Relaxed structures from a DFT study of NO adsorbed on bare Si0.5Ge0.5(100), with buckled dimers (p(2×2))

They can include metastable forms and reference structures, such as a clean host or a free molecule. Learned potentials proposed many of the starting structures, and made any amorphous part.

A slab (Ge28H16NOSi28, net moment 1 μB), relaxed in r2SCAN+rVV10 with the first 32 atoms held:
74
Lattice="11.0667 0 0 0 11.0667 0 0 0 27" pbc="T T F"
H 3.598 0.842 5.015
H 9.121 0.841 5.006
H 4.704 1.916 5.021
H 10.257 1.954 5.036
H 0.807 3.582 5.037
H 6.372 3.599 5.017
H 1.93 4.685 5.029
H 7.483 4.721 5.046
H 9.133 6.326 5.044
H 3.584 6.371 5
H 4.724 7.489 5.036
H 10.237 7.505 5.044
H 0.831 9.102 5.049
H 6.342 9.119 5.042
H 1.928 10.234 5.017
H 7.467 10.225 5.018
Ge 2.767 0 5.959
Ge 8.3 0 5.959
Si 0 2.767 5.959
Ge 5.533 2.767 5.959
Ge 2.767 5.533 5.959
Si 8.3 5.533 5.959
Si 0 8.3 5.959
Si 5.533 8.3 5.959
Si 1.383 1.383 7.343
Ge 6.917 1.383 7.343
Si 4.15 4.15 7.343
Ge 9.683 4.15 7.343
Si 1.383 6.917 7.343
Si 6.917 6.917 7.343
Ge 4.15 9.683 7.343
Ge 9.683 9.683 7.343
Si 5.522 0.015 8.697
Si 2.716 2.817 8.677
Ge 5.579 5.483 8.704
Si 11.049 5.544 8.745
Ge 2.785 8.256 8.736
Si 8.215 8.332 8.704
Ge 0.042 0.011 8.759
Ge 8.389 2.699 8.774
Ge 4.081 1.37 10.01
Si 6.975 4.084 10.032
Si 1.362 4.156 10.114
Ge 9.488 6.874 10.08
Si 1.433 9.665 10.073
Si 9.787 1.375 10.224
Ge 4.189 6.841 10.171
Ge 6.87 9.753 10.158
Ge 5.527 2.773 11.344
Ge 11.004 8.313 11.337
Si 5.472 8.331 11.513
Si 2.785 11.03 11.456
Ge 8.393 0.027 11.638
Si 0.141 2.73 11.568
Si 8.092 5.441 11.552
Ge 2.736 5.483 11.595
Ge 9.745 4.166 12.842
Si 1.662 1.461 12.933
Ge 7.094 1.669 12.944
Ge 4.347 4.194 12.923
Ge 1.359 7.035 12.925
Si 3.871 9.467 12.852
Si 9.823 9.663 12.931
Si 6.377 5.554 13.346
Si 10.299 6.324 13.522
Si 6.743 7.938 13.474
Si 0.821 10.47 13.604
Si 5.136 0.831 13.855
N 5.091 10.191 13.923
Ge 7.798 3.671 14.198
O 6.218 9.366 14.303
Ge 3.367 2.401 14.507
Ge 8.93 8.048 14.535
Ge 2.271 8.714 14.493

A slab (Ge28H16NOSi28, net moment 1 μB), relaxed in r2SCAN+rVV10 with the first 32 atoms held:
74
Lattice="11.0667 0 0 0 11.0667 0 0 0 27" pbc="T T F"
H 3.598 0.842 5.015
H 9.121 0.841 5.006
H 4.704 1.916 5.021
H 10.257 1.954 5.036
H 0.807 3.582 5.037
H 6.372 3.599 5.017
H 1.93 4.685 5.029
H 7.483 4.721 5.046
H 9.133 6.326 5.044
H 3.584 6.371 5
H 4.724 7.489 5.036
H 10.237 7.505 5.044
H 0.831 9.102 5.049
H 6.342 9.119 5.042
H 1.928 10.234 5.017
H 7.467 10.225 5.018
Ge 2.767 0 5.959
Ge 8.3 0 5.959
Si 0 2.767 5.959
Ge 5.533 2.767 5.959
Ge 2.767 5.533 5.959
Si 8.3 5.533 5.959
Si 0 8.3 5.959
Si 5.533 8.3 5.959
Si 1.383 1.383 7.343
Ge 6.917 1.383 7.343
Si 4.15 4.15 7.343
Ge 9.683 4.15 7.343
Si 1.383 6.917 7.343
Si 6.917 6.917 7.343
Ge 4.15 9.683 7.343
Ge 9.683 9.683 7.343
Si 2.72 2.814 8.678
Si 0.042 5.525 8.704
Ge 5.545 5.518 8.714
Ge 2.768 8.263 8.735
Si 8.239 8.326 8.691
Si 5.54 11.06 8.726
Ge 0.011 0.03 8.759
Ge 8.339 2.724 8.783
Ge 4.11 1.407 10.009
Ge 9.646 6.921 9.979
Si 1.354 4.134 10.13
Si 6.949 4.152 10.058
Si 1.427 9.691 10.054
Si 9.718 1.371 10.216
Ge 4.188 6.908 10.204
Ge 6.889 9.681 10.192
Ge 5.583 2.763 11.413
Si 8.283 5.545 11.359
Ge 0 8.323 11.385
Si 2.801 11.024 11.38
Si 0.004 2.771 11.549
Ge 2.716 5.519 11.588
Si 5.531 8.284 11.649
Ge 8.357 11.057 11.656
Si 1.378 1.272 12.792
Ge 9.586 4.172 12.882
Si 7.047 6.901 12.869
Si 4.046 9.675 12.88
Ge 6.968 1.503 13.011
Ge 4.156 4.123 12.992
Ge 1.423 7.058 13.008
Si 9.65 9.504 12.983
Si 0.66 10.286 13.649
Si 6.29 4.851 13.684
Si 10.37 6.271 13.662
Si 5.025 0.463 13.921
Ge 3.291 2.075 14.005
Ge 8.676 7.828 14.495
Ge 2.405 8.805 14.523
Ge 7.92 3.251 14.566
O 4.728 0.625 15.641
N 3.71 1.512 15.871

A slab (Ge28H16NOSi28, net moment 1 μB), relaxed in r2SCAN+rVV10 with the first 32 atoms held:
74
Lattice="11.0667 0 0 0 11.0667 0 0 0 27" pbc="T T F"
H 3.598 0.842 5.015
H 9.121 0.841 5.006
H 4.704 1.916 5.021
H 10.257 1.954 5.036
H 0.807 3.582 5.037
H 6.372 3.599 5.017
H 1.93 4.685 5.029
H 7.483 4.721 5.046
H 9.133 6.326 5.044
H 3.584 6.371 5
H 4.724 7.489 5.036
H 10.237 7.505 5.044
H 0.831 9.102 5.049
H 6.342 9.119 5.042
H 1.928 10.234 5.017
H 7.467 10.225 5.018
Ge 2.767 0 5.959
Ge 8.3 0 5.959
Si 0 2.767 5.959
Ge 5.533 2.767 5.959
Ge 2.767 5.533 5.959
Si 8.3 5.533 5.959
Si 0 8.3 5.959
Si 5.533 8.3 5.959
Si 1.383 1.383 7.343
Ge 6.917 1.383 7.343
Si 4.15 4.15 7.343
Ge 9.683 4.15 7.343
Si 1.383 6.917 7.343
Si 6.917 6.917 7.343
Ge 4.15 9.683 7.343
Ge 9.683 9.683 7.343
Si 5.534 0.007 8.682
Si 2.71 2.826 8.672
Si 0.038 5.527 8.707
Ge 5.541 5.522 8.73
Si 8.253 8.31 8.674
Ge 0.007 0.034 8.769
Ge 8.323 2.744 8.807
Ge 2.785 8.237 8.755
Ge 4.106 1.394 9.964
Ge 9.634 6.905 9.997
Si 1.43 9.678 10.044
Si 1.362 4.155 10.139
Si 6.934 4.173 10.109
Ge 6.897 9.71 10.089
Si 9.718 1.394 10.233
Ge 4.207 6.89 10.273
Ge 5.488 2.782 11.398
Si 8.214 5.616 11.431
Ge 0 8.32 11.384
Si 2.773 11.06 11.351
Si 0.038 2.768 11.564
Si 5.588 8.391 11.582
Ge 8.35 11.011 11.602
Ge 2.744 5.449 11.674
Si 1.447 1.295 12.812
Si 4.028 9.677 12.833
Ge 6.862 1.367 12.937
Ge 9.642 4.243 12.866
Si 7.098 7.129 12.899
Ge 3.949 3.77 13.048
Ge 1.416 7.039 13.008
Si 9.651 9.514 12.973
Si 0.643 10.335 13.556
Si 4.727 0.631 13.669
Si 10.343 6.359 13.708
N 5.773 6.357 13.758
Ge 7.784 3.266 14.166
Si 5.818 4.68 14.174
Ge 2.368 8.835 14.469
Ge 2.971 2.078 14.589
Ge 8.693 7.934 14.554
O 5.96 5.937 15.259
